Relaxed structures from a DFT study of the bcc Mo(110) / one sheet of h-BN / bcc Mo(110) junction

They can include metastable forms and reference structures, such as a clean host or a free molecule. Learned potentials proposed many of the starting structures, and made any amorphous part.

The stack (B9Mo70N9), relaxed in r2SCAN+rVV10 under constraints:
88
Lattice="4.3884 0 0 -2.1942 11.1276 0 0 0 37" pbc="T T F"
Mo 2.194 0 6.5
Mo 0 1.59 6.5
Mo 2.194 3.179 6.5
Mo 0 4.769 6.5
Mo 2.194 6.359 6.5
Mo 0 7.948 6.5
Mo 2.194 9.538 6.5
Mo 0 0 8.729
Mo 2.194 1.59 8.729
Mo 0 3.179 8.729
Mo 2.194 4.769 8.729
Mo 0 6.359 8.729
Mo 2.194 7.948 8.729
Mo 0 9.538 8.729
Mo -0.002 4.769 10.943
Mo 0.001 1.584 10.963
Mo 2.193 3.174 10.95
Mo 2.194 6.364 10.951
Mo 0.001 7.954 10.963
Mo 2.194 9.541 10.97
Mo 0.001 11.124 10.97
Mo 2.195 4.769 13.138
Mo 2.199 1.557 13.214
Mo 0 3.151 13.169
Mo 0 6.388 13.17
Mo 2.199 7.981 13.215
Mo 0.009 9.551 13.223
Mo -2.184 11.115 13.223
Mo 2.215 3.196 15.343
Mo 0.026 4.769 15.29
Mo 2.216 6.343 15.344
Mo 2.207 0.008 15.36
Mo 0.031 1.633 15.444
Mo 0.032 7.904 15.445
Mo 2.205 9.531 15.36
B 1.47 4.769 17.333
B 3.669 3.474 17.398
B -0.719 6.064 17.401
N 2.196 3.489 17.54
N 0.002 4.769 17.481
N 2.196 6.049 17.541
N 0.003 2.228 17.773
B 1.471 2.229 17.761
N 0.003 7.309 17.776
B 1.471 7.309 17.763
N 2.195 1.114 18.402
B 3.666 1.119 18.433
B -0.722 8.42 18.433
N 2.195 8.423 18.405
N 0 9.694 18.585
N 2.195 10.971 18.584
B 1.472 9.682 18.734
B -0.722 10.984 18.731
Mo 2.225 1.572 20.681
Mo 0.016 3.168 20.747
Mo 0.015 6.37 20.748
Mo 2.222 7.965 20.683
Mo 0.021 0.005 20.768
Mo 2.199 4.769 20.761
Mo 0.022 9.532 20.769
Mo 2.194 0.013 22.931
Mo 0.004 1.621 22.901
Mo 2.203 3.195 22.896
Mo 0.01 4.769 22.877
Mo 2.204 6.343 22.897
Mo 0.004 7.917 22.902
Mo 2.195 9.525 22.931
Mo 0.001 -0.001 25.148
Mo 2.196 1.592 25.14
Mo 0.002 3.179 25.138
Mo 2.196 4.769 25.13
Mo 0.003 6.358 25.138
Mo 2.196 7.945 25.14
Mo 0 9.538 25.147
Mo 2.196 0 27.37
Mo 0.001 1.589 27.37
Mo 2.196 3.179 27.37
Mo 0.001 4.769 27.37
Mo 2.196 6.358 27.37
Mo 0.001 7.948 27.37
Mo 2.196 9.538 27.37
Mo 0.001 0 29.598
Mo 2.196 1.589 29.598
Mo 0.001 3.179 29.598
Mo 2.196 4.769 29.598
Mo 0.001 6.358 29.598
Mo 2.196 7.948 29.598
Mo 0.001 9.538 29.598

The stack (B9Mo70N9), relaxed in r2SCAN+rVV10 under constraints:
88
Lattice="4.3884 0 0 -2.1942 11.1276 0 0 0 37" pbc="T T F"
Mo 2.194 0 6.5
Mo 0 1.59 6.5
Mo 2.194 3.179 6.5
Mo 0 4.769 6.5
Mo 2.194 6.359 6.5
Mo 0 7.948 6.5
Mo 2.194 9.538 6.5
Mo 0 0 8.729
Mo 2.194 1.59 8.729
Mo 0 3.179 8.729
Mo 2.194 4.769 8.729
Mo 0 6.359 8.729
Mo 2.194 7.948 8.729
Mo 0 9.538 8.729
Mo 2.196 0 10.951
Mo -0.001 1.593 10.958
Mo 2.193 3.18 10.96
Mo -0.001 4.769 10.967
Mo 2.194 6.358 10.96
Mo -0.001 7.945 10.958
Mo 2.195 9.538 10.951
Mo 0.001 0.013 13.167
Mo 2.192 1.621 13.196
Mo -0.008 3.195 13.201
Mo 2.185 4.769 13.221
Mo -0.008 6.342 13.202
Mo 2.192 7.917 13.197
Mo 0.001 9.524 13.167
Mo 2.173 0.005 15.33
Mo 2.181 3.168 15.35
Mo -0.003 4.769 15.337
Mo 2.174 9.532 15.331
Mo -0.027 1.573 15.415
Mo 2.18 6.37 15.351
Mo -0.029 7.965 15.416
B 0.723 9.681 17.367
B -1.471 10.983 17.365
N 2.195 9.694 17.514
N 0.001 10.971 17.514
N 0.001 1.114 17.693
B 2.918 1.117 17.666
B -1.471 8.419 17.666
N 0.001 8.423 17.696
B 0.725 2.229 18.335
N 2.193 2.228 18.323
B 0.725 7.308 18.336
N 2.193 7.31 18.326
N -0.001 3.488 18.557
N 2.193 4.769 18.617
N -0.001 6.049 18.558
B 2.915 3.473 18.697
B 2.915 6.063 18.699
B 0.725 4.768 18.765
Mo 4.378 0.006 20.738
Mo 2.163 1.634 20.653
Mo 2.164 7.904 20.655
Mo -0.012 9.53 20.739
Mo -0.021 3.195 20.754
Mo 2.169 4.768 20.808
Mo -0.02 6.342 20.755
Mo -0.004 1.556 22.883
Mo 2.195 3.149 22.928
Mo 2.195 6.387 22.929
Mo -0.004 7.98 22.884
Mo 2.185 9.55 22.875
Mo -0.008 11.114 22.875
Mo 0 4.768 22.96
Mo 2.194 1.584 25.135
Mo 0.001 3.173 25.148
Mo 0.002 6.364 25.148
Mo 2.194 7.953 25.135
Mo 0 9.541 25.129
Mo -2.193 11.124 25.129
Mo 2.197 4.769 25.155
Mo 2.196 0 27.369
Mo 0.001 1.589 27.369
Mo 2.196 3.179 27.369
Mo 0.001 4.769 27.369
Mo 2.196 6.358 27.369
Mo 0.001 7.948 27.369
Mo 2.196 9.538 27.369
Mo 0.001 0 29.598
Mo 2.196 1.589 29.598
Mo 0.001 3.179 29.598
Mo 2.196 4.769 29.598
Mo 0.001 6.358 29.598
Mo 2.196 7.948 29.598
Mo 0.001 9.538 29.598

One of the parted halves (B9Mo35N9), relaxed in r2SCAN+rVV10 with the first 14 atoms held:
53
Lattice="4.3884 0 0 -2.1942 11.1276 0 0 0 37" pbc="T T F"
Mo 2.194 0 6.5
Mo 0 1.59 6.5
Mo 2.194 3.179 6.5
Mo 0 4.769 6.5
Mo 2.194 6.359 6.5
Mo 0 7.948 6.5
Mo 2.194 9.538 6.5
Mo 0 0 8.729
Mo 2.194 1.59 8.729
Mo 0 3.179 8.729
Mo 2.194 4.769 8.729
Mo 0 6.359 8.729
Mo 2.194 7.948 8.729
Mo 0 9.538 8.729
Mo 2.195 0.005 10.939
Mo 2.195 9.532 10.939
Mo 0 1.597 10.952
Mo 2.193 3.186 10.971
Mo -0.001 4.769 10.973
Mo 2.193 6.351 10.971
Mo -0.001 7.939 10.953
Mo 4.385 0.013 13.133
Mo -0.003 9.522 13.133
Mo 2.19 1.619 13.183
Mo -0.009 3.208 13.233
Mo 2.186 4.768 13.228
Mo -0.008 6.328 13.234
Mo 2.19 7.916 13.185
Mo 2.168 9.56 15.3
Mo -0.025 11.103 15.299
Mo -0.025 1.538 15.364
Mo 2.166 3.106 15.437
Mo -0.021 4.767 15.37
Mo 2.166 6.431 15.438
Mo -0.024 7.998 15.366
B 0.721 9.686 17.359
B -1.473 10.98 17.358
B 2.913 1.151 17.455
B -1.476 8.388 17.461
N 2.191 9.687 17.51
N -0.003 10.981 17.509
N 0 1.138 17.594
N 0 8.402 17.598
N 2.187 2.398 17.827
N 2.186 7.143 17.835
B 0.72 2.381 17.864
B 0.72 7.16 17.873
B 2.922 3.562 18.294
B 2.922 5.978 18.301
N -0.014 3.536 18.363
N -0.014 6.005 18.371
B 0.728 4.77 18.502
N 2.179 4.77 18.598

One of the parted halves (Mo35), relaxed in r2SCAN+rVV10 with the first 14 atoms held:
35
Lattice="4.3884 0 0 -2.1942 11.1276 0 0 0 37" pbc="T T F"
Mo 2.196 0 27.369
Mo 0.001 1.589 27.369
Mo 2.196 3.179 27.369
Mo 0.001 4.769 27.369
Mo 2.196 6.358 27.369
Mo 0.001 7.948 27.369
Mo 2.196 9.538 27.369
Mo 0.001 0 29.598
Mo 2.196 1.589 29.598
Mo 0.001 3.179 29.598
Mo 2.196 4.769 29.598
Mo 0.001 6.358 29.598
Mo 2.196 7.948 29.598
Mo 0.001 9.538 29.598
Mo 0.003 0.001 20.77
Mo 2.197 1.591 20.77
Mo 0.003 3.18 20.77
Mo 2.197 4.77 20.77
Mo 0.003 6.36 20.769
Mo 2.197 7.949 20.77
Mo 0.002 9.538 20.77
Mo 2.197 0 22.901
Mo 0.002 1.59 22.901
Mo 2.197 3.179 22.901
Mo 0.003 4.769 22.901
Mo 2.196 6.359 22.901
Mo 0.002 7.949 22.901
Mo 2.197 9.538 22.901
Mo 0.002 0 25.139
Mo 2.196 1.59 25.139
Mo 0.002 3.18 25.139
Mo 2.196 4.769 25.139
Mo 0.002 6.359 25.139
Mo 2.196 7.949 25.139
Mo 0.002 9.538 25.139
